Relaxed crystal structures

NdNi2In (Pmma), relaxed in r2SCAN:
{"group": "Pmma", "cell": {"a": 5.172, "b": 4.051, "c": 7.104}, "sites": [["Nd", "2e", 0.25, 0, 0.2748], ["Ni", "2b", 0, 0.5, 0], ["Ni", "2e", 0.25, 0, 0.895], ["In", "2f", 0.25, 0.5, 0.6603]]}

TiNi2Cu (Pmmn), relaxed in r2SCAN:
{"group": "Pmmn", "origin": 2, "cell": {"a": 4.189, "b": 5.14, "c": 4.382}, "sites": [["Ti", "2a", 0.25, 0.25, 0.1694], ["Ni", "4e", 0.25, 0.0012, 0.6737], ["Cu", "2b", 0.25, 0.75, 0.1918]]}

TaCoNi2 (Amm2), relaxed in r2SCAN:
{"group": "Amm2", "cell": {"a": 4.155, "b": 5.178, "c": 8.83}, "sites": [["Ta", "2a", 0, 0, 0], ["Ta", "2b", 0.5, 0, 0.3252], ["Co", "4d", 0, 0.2378, 0.7443], ["Ni", "2a", 0, 0, 0.502], ["Ni", "2b", 0.5, 0, 0.8229], ["Ni", "4e", 0.5, 0.2384, 0.5811]]}

CaNi2Ge (P63/mmc), relaxed in r2SCAN:
{"group": "P6_3/mmc", "cell": {"a": 4.055, "c": 9.784}, "sites": [["Ca", "2c", "1/3", "2/3", 0.25], ["Ni", "4f", "1/3", "2/3", 0.5376], ["Ge", "2a", 0, 0, 0]]}
